Relaxed surfaces of CdTa2O6 (Pbcn)

Miller indices refer to the conventional cell with roughly a = 14.8 Å, b = 5.9 Å, c = 5.2 Å. A slab's termination, or an adsorbate's site, needn't be the most stable one. Unless it was free, the lattice is the bulk crystal's, which may come from another functional.

A (110) slab with OH added as an adsorbate (8 Cd, 1 H, 49 O and 16 Ta atoms, net moment 1 μB), relaxed in r2SCAN with the first 24 atoms held:
74
Lattice="5.1426 0 0 0 15.9522 0 0 0 25.4881" pbc="T T F"
O 2.882 7.281 6.159
O 4.823 15.256 6.161
O 0.356 2.023 6.983
O 2.209 10.001 6.984
O 4.734 4.903 7.129
Cd 1.263 6.223 7.082
O 2.973 12.878 7.127
Cd 1.302 14.198 7.082
Ta 4.214 0.668 7.179
Ta 3.493 8.645 7.178
O 2.346 0.215 7.502
O 0.218 8.191 7.503
O 3.121 2.567 8.136
O 4.586 10.542 8.134
Ta 1.471 1.656 8.688
Ta 4.068 4.248 8.654
Ta 1.093 9.631 8.688
Ta 3.639 12.223 8.653
O 5.004 0.289 8.822
O 2.39 5.207 8.787
O 2.702 8.264 8.82
O 0.174 13.182 8.786
O 0.544 3.227 9.421
O 2.021 11.203 9.421
O 4.969 5.646 9.795
O 2.739 13.623 9.798
O 2.082 0.914 10.256
O 0.514 8.902 10.27
Ta 1.458 4.962 10.62
Cd 3.922 7.537 10.558
Ta 1.109 12.931 10.616
Cd 3.796 15.484 10.625
O 3.123 3.82 10.838
O 4.576 11.791 10.822
O 2.075 6.504 11.31
O 0.51 14.478 11.318
O 4.615 1.467 11.677
O 3.091 9.429 11.679
O 0.554 4.162 12.175
O 2.005 12.126 12.159
Cd 1.331 0.463 12.37
Ta 4.019 3.012 12.383
Ta 3.674 10.991 12.361
Cd 1.292 8.413 12.461
O 4.682 7.062 12.616
O 3.034 15.02 12.735
O 2.39 2.33 13.196
O 0.159 10.293 13.181
O 3.124 4.759 13.608
O 4.568 12.701 13.58
O 4.954 2.755 14.207
Ta 3.987 6.433 14.162
O 2.714 10.713 14.191
O 0.11 15.641 14.157
Ta 1.462 3.756 14.317
O 2.383 7.466 14.259
Ta 1.036 11.677 14.35
Ta 3.636 14.278 14.305
O 0.578 5.425 14.84
O 1.992 13.359 14.861
O 4.942 7.806 15.333
O 2.762 15.733 15.477
Cd 3.797 9.658 15.848
Ta 0.893 15.281 15.804
Cd 3.784 1.767 15.9
O 2.185 3.184 15.865
O 0.358 10.995 15.857
O 4.755 13.923 16.009
Ta 1.429 7.058 16.124
O 3.132 5.933 16.196
O 0.282 0.712 16.795
O 2.316 8.472 16.846
H 4.826 5.86 17.551
O 0.548 6.284 17.61

A (110) slab with OH added as an adsorbate (8 Cd, 1 H, 49 O and 16 Ta atoms, net moment 1 μB), relaxed in r2SCAN with the first 24 atoms held:
74
Lattice="5.1426 0 0 0 15.9522 0 0 0 25.4881" pbc="T T F"
O 2.882 7.281 6.159
O 4.823 15.256 6.161
O 0.356 2.023 6.983
O 2.209 10.001 6.984
O 4.734 4.903 7.129
Cd 1.263 6.223 7.082
O 2.973 12.878 7.127
Cd 1.302 14.198 7.082
Ta 4.214 0.668 7.179
Ta 3.493 8.645 7.178
O 2.346 0.215 7.502
O 0.218 8.191 7.503
O 3.121 2.567 8.136
O 4.586 10.542 8.134
Ta 1.471 1.656 8.688
Ta 4.068 4.248 8.654
Ta 1.093 9.631 8.688
Ta 3.639 12.223 8.653
O 5.004 0.289 8.822
O 2.39 5.207 8.787
O 2.702 8.264 8.82
O 0.174 13.182 8.786
O 0.544 3.227 9.421
O 2.021 11.203 9.421
O 4.969 5.646 9.795
O 2.739 13.623 9.797
O 2.082 0.914 10.256
O 0.514 8.902 10.27
Ta 1.458 4.963 10.619
Cd 3.923 7.538 10.562
Ta 1.108 12.932 10.616
Cd 3.796 15.484 10.625
O 3.123 3.82 10.836
O 4.576 11.792 10.821
O 2.075 6.504 11.309
O 0.511 14.479 11.317
O 4.614 1.468 11.676
O 3.09 9.43 11.679
O 0.553 4.163 12.174
O 2.005 12.127 12.16
Cd 1.331 0.464 12.369
Ta 4.017 3.011 12.382
Ta 3.675 10.991 12.362
Cd 1.292 8.412 12.461
O 4.68 7.066 12.621
O 3.035 15.022 12.735
O 2.389 2.331 13.196
O 0.161 10.295 13.179
O 3.121 4.76 13.606
O 4.569 12.704 13.58
O 4.952 2.757 14.206
Ta 3.988 6.429 14.168
O 2.718 10.716 14.191
O 0.109 15.645 14.156
Ta 1.46 3.759 14.315
O 2.375 7.465 14.26
Ta 1.04 11.679 14.346
Ta 3.638 14.28 14.306
O 0.571 5.424 14.842
O 1.993 13.363 14.86
O 4.929 7.801 15.346
O 2.761 15.736 15.478
Ta 0.892 15.287 15.804
Cd 3.779 1.77 15.897
O 2.18 3.186 15.865
Cd 3.805 9.667 15.853
O 0.365 10.998 15.855
O 4.755 13.928 16.01
Ta 1.435 7.077 16.12
O 3.131 5.927 16.182
O 0.279 0.719 16.795
O 2.309 8.495 16.839
H 4.933 5.782 17.65
O 0.606 6.291 17.63

A (110) slab with OH added as an adsorbate (8 Cd, 1 H, 49 O and 16 Ta atoms, net moment 1 μB), relaxed in r2SCAN with the first 24 atoms held:
74
Lattice="5.1426 0 0 0 15.9522 0 0 0 25.4881" pbc="T T F"
O 2.882 7.281 6.159
O 4.823 15.256 6.161
O 0.356 2.023 6.983
O 2.209 10.001 6.984
O 4.734 4.903 7.129
Cd 1.263 6.223 7.082
O 2.973 12.878 7.127
Cd 1.302 14.198 7.082
Ta 4.214 0.668 7.179
Ta 3.493 8.645 7.178
O 2.346 0.215 7.502
O 0.218 8.191 7.503
O 3.121 2.567 8.136
O 4.586 10.542 8.134
Ta 1.471 1.656 8.688
Ta 4.068 4.248 8.654
Ta 1.093 9.631 8.688
Ta 3.639 12.223 8.653
O 5.004 0.289 8.822
O 2.39 5.207 8.787
O 2.702 8.264 8.82
O 0.174 13.182 8.786
O 0.544 3.227 9.421
O 2.021 11.203 9.421
O 4.964 5.652 9.8
O 2.742 13.623 9.794
O 2.083 0.91 10.252
O 0.505 8.895 10.269
Ta 1.454 4.961 10.617
Cd 3.923 7.535 10.61
Ta 1.112 12.931 10.614
Cd 3.797 15.477 10.615
O 3.116 3.814 10.815
O 4.584 11.794 10.822
O 2.072 6.503 11.314
O 0.517 14.48 11.314
O 4.61 1.455 11.652
O 3.095 9.441 11.684
O 0.531 4.16 12.157
O 2.018 12.137 12.16
Cd 1.329 0.459 12.358
Ta 4 2.991 12.36
Cd 1.286 8.423 12.449
Ta 3.691 10.996 12.371
O 4.666 7.119 12.74
O 3.053 15.041 12.73
O 2.366 2.328 13.163
O 0.18 10.315 13.192
O 3.087 4.747 13.554
O 4.593 12.734 13.572
O 4.923 2.747 14.183
Ta 3.969 6.314 14.247
O 2.372 7.514 14.24
O 2.751 10.752 14.194
O 0.127 15.673 14.16
Ta 1.431 3.744 14.304
Ta 1.078 11.723 14.326
Ta 3.665 14.31 14.3
O 0.528 5.398 14.833
O 2.017 13.398 14.847
O 5.014 7.895 15.272
O 2.781 15.754 15.483
O 2.141 3.123 15.83
Ta 0.911 15.313 15.81
Cd 3.791 1.786 15.919
Cd 3.886 9.812 15.918
O 0.431 11.084 15.867
O 4.778 13.952 16.009
O 3.154 6.031 16.129
Ta 1.677 7.226 16.081
O 0.292 0.735 16.808
O 2.356 8.711 16.842
H 4.6 6.305 17.166
O 0.312 6.735 17.379

A (110) slab with O added as an adsorbate (8 Cd, 49 O and 16 Ta atoms, net moment 2 μB), relaxed in r2SCAN with the first 24 atoms held:
73
Lattice="5.1426 0 0 0 15.9522 0 0 0 25.4881" pbc="T T F"
O 2.882 7.281 6.159
O 4.823 15.256 6.161
O 0.356 2.023 6.983
O 2.209 10.001 6.984
O 4.734 4.903 7.129
Cd 1.263 6.223 7.082
O 2.973 12.878 7.127
Cd 1.302 14.198 7.082
Ta 4.214 0.668 7.179
Ta 3.493 8.645 7.178
O 2.346 0.215 7.502
O 0.218 8.191 7.503
O 3.121 2.567 8.136
O 4.586 10.542 8.134
Ta 1.471 1.656 8.688
Ta 4.068 4.248 8.654
Ta 1.093 9.631 8.688
Ta 3.639 12.223 8.653
O 5.004 0.289 8.822
O 2.39 5.207 8.787
O 2.702 8.264 8.82
O 0.174 13.182 8.786
O 0.544 3.227 9.421
O 2.021 11.203 9.421
O 4.966 5.646 9.8
O 2.733 13.625 9.79
O 2.054 0.925 10.271
O 0.483 8.888 10.255
Ta 1.455 4.955 10.616
Cd 3.907 7.511 10.624
Ta 1.103 12.939 10.619
Cd 3.785 15.504 10.566
O 3.13 3.809 10.82
O 4.582 11.794 10.821
O 2.051 6.501 11.319
O 0.495 14.486 11.315
O 4.623 1.44 11.7
O 3.09 9.442 11.671
O 0.555 4.147 12.157
O 2.016 12.152 12.17
Cd 1.279 0.432 12.449
Ta 4.028 3.012 12.365
Cd 1.23 8.446 12.37
Ta 3.688 10.989 12.376
O 3.02 15.042 12.63
O 4.666 7.049 12.73
O 2.396 2.313 13.174
O 0.175 10.31 13.19
O 4.592 12.728 13.543
O 3.137 4.721 13.564
O 4.987 2.739 14.189
O 2.443 7.667 14.156
O 2.74 10.743 14.194
Ta 3.655 14.336 14.185
Ta 1.52 3.711 14.339
Ta 4.058 6.308 14.297
Ta 1.082 11.739 14.325
O 0.143 15.442 14.305
O 0.56 5.387 14.85
O 2.054 13.38 14.896
O 2.761 15.819 15.321
O 4.93 7.752 15.474
O 2.208 3.047 15.847
Ta 1.655 7.295 15.801
O 0.378 11.101 15.845
Cd 3.894 1.705 15.853
Cd 3.887 9.735 15.899
O 2.938 5.937 15.994
O 4.745 13.991 15.954
Ta 1.146 15.181 16.176
O 0.388 0.724 16.843
O 2.266 8.669 16.803
O 1.721 14.471 17.854

A (110) slab with O added as an adsorbate (8 Cd, 49 O and 16 Ta atoms), relaxed in r2SCAN with the first 24 atoms held:
73
Lattice="5.1426 0 0 0 15.9522 0 0 0 25.4881" pbc="T T F"
O 2.882 7.281 6.159
O 4.823 15.256 6.161
O 0.356 2.023 6.983
O 2.209 10.001 6.984
O 4.734 4.903 7.129
Cd 1.263 6.223 7.082
O 2.973 12.878 7.127
Cd 1.302 14.198 7.082
Ta 4.214 0.668 7.179
Ta 3.493 8.645 7.178
O 2.346 0.215 7.502
O 0.218 8.191 7.503
O 3.121 2.567 8.136
O 4.586 10.542 8.134
Ta 1.471 1.656 8.688
Ta 4.068 4.248 8.654
Ta 1.093 9.631 8.688
Ta 3.639 12.223 8.653
O 5.004 0.289 8.822
O 2.39 5.207 8.787
O 2.702 8.264 8.82
O 0.174 13.182 8.786
O 0.544 3.227 9.421
O 2.021 11.203 9.421
O 4.965 5.646 9.799
O 2.734 13.627 9.793
O 2.062 0.913 10.265
O 0.483 8.888 10.255
Ta 1.455 4.956 10.615
Cd 3.907 7.51 10.623
Ta 1.104 12.932 10.624
Cd 3.785 15.489 10.579
O 3.127 3.812 10.819
O 4.582 11.801 10.825
O 2.049 6.503 11.32
O 0.495 14.483 11.321
O 4.597 1.442 11.673
O 3.096 9.44 11.672
O 0.557 4.142 12.155
O 2.025 12.145 12.16
Cd 1.278 0.453 12.409
Ta 4.023 3.009 12.363
Cd 1.231 8.444 12.369
Ta 3.692 10.984 12.381
O 4.662 7.051 12.731
O 3.026 15.041 12.71
O 2.395 2.305 13.18
O 0.193 10.32 13.171
O 3.126 4.725 13.558
O 4.605 12.734 13.589
O 4.978 2.741 14.181
O 2.439 7.674 14.163
O 2.765 10.736 14.195
Ta 3.69 14.339 14.224
Ta 1.509 3.715 14.329
Ta 4.049 6.309 14.297
Ta 1.095 11.716 14.347
O 0.168 15.49 14.258
O 0.55 5.382 14.846
O 2.065 13.368 14.838
O 4.926 7.741 15.482
O 2.86 15.696 15.533
O 2.193 3.056 15.844
Ta 1.651 7.296 15.808
O 0.447 10.983 15.845
Cd 3.877 1.752 15.899
Cd 3.882 9.728 15.925
O 2.928 5.93 15.991
Ta 1.039 15.201 15.982
O 4.814 13.673 16.097
O 0.389 0.738 16.761
O 2.274 8.648 16.83
O 0.512 13.852 17.282

A (110) slab with O added as an adsorbate (8 Cd, 49 O and 16 Ta atoms, net moment 2 μB), relaxed in r2SCAN with the first 24 atoms held:
73
Lattice="5.1426 0 0 0 15.9522 0 0 0 25.4881" pbc="T T F"
O 2.882 7.281 6.159
O 4.823 15.256 6.161
O 0.356 2.023 6.983
O 2.209 10.001 6.984
O 4.734 4.903 7.129
Cd 1.263 6.223 7.082
O 2.973 12.878 7.127
Cd 1.302 14.198 7.082
Ta 4.214 0.668 7.179
Ta 3.493 8.645 7.178
O 2.346 0.215 7.502
O 0.218 8.191 7.503
O 3.121 2.567 8.136
O 4.586 10.542 8.134
Ta 1.471 1.656 8.688
Ta 4.068 4.248 8.654
Ta 1.093 9.631 8.688
Ta 3.639 12.223 8.653
O 5.004 0.289 8.822
O 2.39 5.207 8.787
O 2.702 8.264 8.82
O 0.174 13.182 8.786
O 0.544 3.227 9.421
O 2.021 11.203 9.421
O 4.966 5.646 9.8
O 2.733 13.624 9.79
O 2.055 0.926 10.271
O 0.482 8.888 10.255
Ta 1.455 4.955 10.617
Cd 3.907 7.511 10.624
Ta 1.103 12.939 10.619
Cd 3.786 15.506 10.564
O 3.131 3.809 10.821
O 4.581 11.794 10.822
O 2.052 6.501 11.319
O 0.495 14.487 11.314
O 4.623 1.441 11.7
O 3.091 9.442 11.673
O 0.556 4.149 12.158
O 2.014 12.15 12.17
Cd 1.281 0.436 12.45
Ta 4.029 3.013 12.366
Cd 1.23 8.446 12.37
Ta 3.688 10.99 12.377
O 3.02 15.037 12.624
O 4.666 7.049 12.73
O 2.398 2.316 13.177
O 0.175 10.31 13.191
O 4.589 12.727 13.545
O 3.139 4.723 13.567
O 4.991 2.739 14.192
O 2.444 7.669 14.156
O 2.739 10.742 14.196
Ta 3.651 14.337 14.182
Ta 1.523 3.713 14.343
Ta 4.059 6.309 14.3
Ta 1.081 11.739 14.326
O 0.138 15.447 14.306
O 0.562 5.389 14.853
O 2.051 13.381 14.894
O 2.754 15.825 15.307
O 4.931 7.756 15.474
Ta 1.656 7.3 15.802
O 0.379 11.104 15.847
Cd 3.897 1.702 15.851
O 2.21 3.049 15.851
Cd 3.889 9.741 15.906
O 2.939 5.942 15.997
O 4.736 13.997 15.955
Ta 1.141 15.185 16.169
O 2.268 8.673 16.805
O 0.389 0.716 16.863
O 1.768 14.365 17.786

A (110) slab (8 Cd, 48 O and 16 Ta atoms), relaxed in r2SCAN with the first 24 atoms held:
72
Lattice="5.1426 0 0 0 15.9522 0 0 0 25.4881" pbc="T T F"
O 2.882 7.281 6.159
O 4.823 15.256 6.161
O 0.356 2.023 6.983
O 2.209 10.001 6.984
O 4.734 4.903 7.129
Cd 1.263 6.223 7.082
O 2.973 12.878 7.127
Cd 1.302 14.198 7.082
Ta 4.214 0.668 7.179
Ta 3.493 8.645 7.178
O 2.346 0.215 7.502
O 0.218 8.191 7.503
O 3.121 2.567 8.136
O 4.586 10.542 8.134
Ta 1.471 1.656 8.688
Ta 4.068 4.248 8.654
Ta 1.093 9.631 8.688
Ta 3.639 12.223 8.653
O 5.004 0.289 8.822
O 2.39 5.207 8.787
O 2.702 8.264 8.82
O 0.174 13.182 8.786
O 0.544 3.227 9.421
O 2.021 11.203 9.421
O 4.964 5.647 9.799
O 2.741 13.623 9.797
O 2.084 0.914 10.255
O 0.481 8.89 10.255
Ta 1.455 4.958 10.618
Cd 3.907 7.511 10.623
Ta 1.109 12.934 10.617
Cd 3.799 15.486 10.623
O 3.124 3.819 10.828
O 4.582 11.794 10.827
O 2.046 6.508 11.316
O 0.517 14.484 11.317
O 4.617 1.468 11.675
O 3.089 9.444 11.674
O 0.552 4.159 12.164
O 2.01 12.135 12.164
Cd 1.335 0.467 12.368
Ta 4.026 3.019 12.374
Cd 1.228 8.443 12.368
Ta 3.68 10.995 12.373
O 4.655 7.063 12.736
O 3.049 15.038 12.735
O 2.393 2.331 13.193
O 0.171 10.307 13.191
O 3.114 4.75 13.57
O 4.592 12.726 13.569
O 4.962 2.77 14.204
O 2.434 7.689 14.17
O 2.744 10.746 14.203
O 0.13 15.665 14.169
Ta 1.496 3.73 14.338
Ta 4.042 6.321 14.302
Ta 1.067 11.706 14.336
Ta 3.664 14.298 14.302
O 0.548 5.409 14.857
O 2.015 13.385 14.856
O 4.918 7.762 15.488
O 2.788 15.739 15.486
Ta 1.643 7.309 15.813
Ta 0.921 15.284 15.812
Cd 3.834 1.755 15.91
O 2.163 3.075 15.863
Cd 3.872 9.731 15.909
O 0.4 11.05 15.861
O 2.925 5.952 16.006
O 4.781 13.927 16.005
O 0.31 0.694 16.832
O 2.254 8.672 16.833

A (110) slab with O2H added as an adsorbate (8 Cd, 1 H, 50 O and 16 Ta atoms, net moment 1 μB), relaxed in r2SCAN with the first 24 atoms held:
75
Lattice="5.1426 0 0 0 15.9522 0 0 0 25.4881" pbc="T T F"
O 2.882 7.281 6.159
O 4.823 15.256 6.161
O 0.356 2.023 6.983
O 2.209 10.001 6.984
O 4.734 4.903 7.129
Cd 1.263 6.223 7.082
O 2.973 12.878 7.127
Cd 1.302 14.198 7.082
Ta 4.214 0.668 7.179
Ta 3.493 8.645 7.178
O 2.346 0.215 7.502
O 0.218 8.191 7.503
O 3.121 2.567 8.136
O 4.586 10.542 8.134
Ta 1.471 1.656 8.688
Ta 4.068 4.248 8.654
Ta 1.093 9.631 8.688
Ta 3.639 12.223 8.653
O 5.004 0.289 8.822
O 2.39 5.207 8.787
O 2.702 8.264 8.82
O 0.174 13.182 8.786
O 0.544 3.227 9.421
O 2.021 11.203 9.421
O 4.965 5.647 9.799
O 2.737 13.624 9.794
O 2.057 0.921 10.267
O 0.482 8.888 10.255
Ta 1.454 4.955 10.616
Cd 3.908 7.509 10.622
Ta 1.107 12.937 10.62
Cd 3.782 15.503 10.58
O 3.127 3.813 10.82
O 4.586 11.796 10.826
O 2.05 6.502 11.317
O 0.493 14.482 11.313
O 4.61 1.449 11.683
O 3.095 9.443 11.672
O 0.554 4.149 12.158
O 2.024 12.146 12.169
Cd 1.278 0.443 12.436
Ta 4.023 3.012 12.364
Cd 1.232 8.441 12.366
Ta 3.696 10.986 12.377
O 4.662 7.053 12.731
O 3.023 15.047 12.674
O 2.395 2.318 13.182
O 0.19 10.314 13.178
O 3.128 4.731 13.567
O 4.604 12.737 13.585
O 4.978 2.744 14.188
O 2.441 7.675 14.159
O 2.767 10.736 14.199
Ta 3.691 14.346 14.207
Ta 1.509 3.719 14.334
Ta 4.052 6.313 14.299
Ta 1.106 11.721 14.327
O 0.185 15.448 14.27
O 0.555 5.393 14.849
O 2.035 13.384 14.873
O 2.767 15.79 15.398
O 4.929 7.754 15.479
Ta 1.654 7.306 15.806
O 0.415 11.068 15.845
Cd 3.87 1.746 15.876
O 2.181 3.06 15.854
Cd 3.901 9.739 15.923
O 2.934 5.945 15.998
Ta 1.051 15.191 16.041
O 4.644 13.891 16.124
O 0.332 0.684 16.822
O 2.271 8.675 16.811
H 4.011 13.731 16.887
O 1.777 14.282 17.738
O 2.857 13.585 17.991
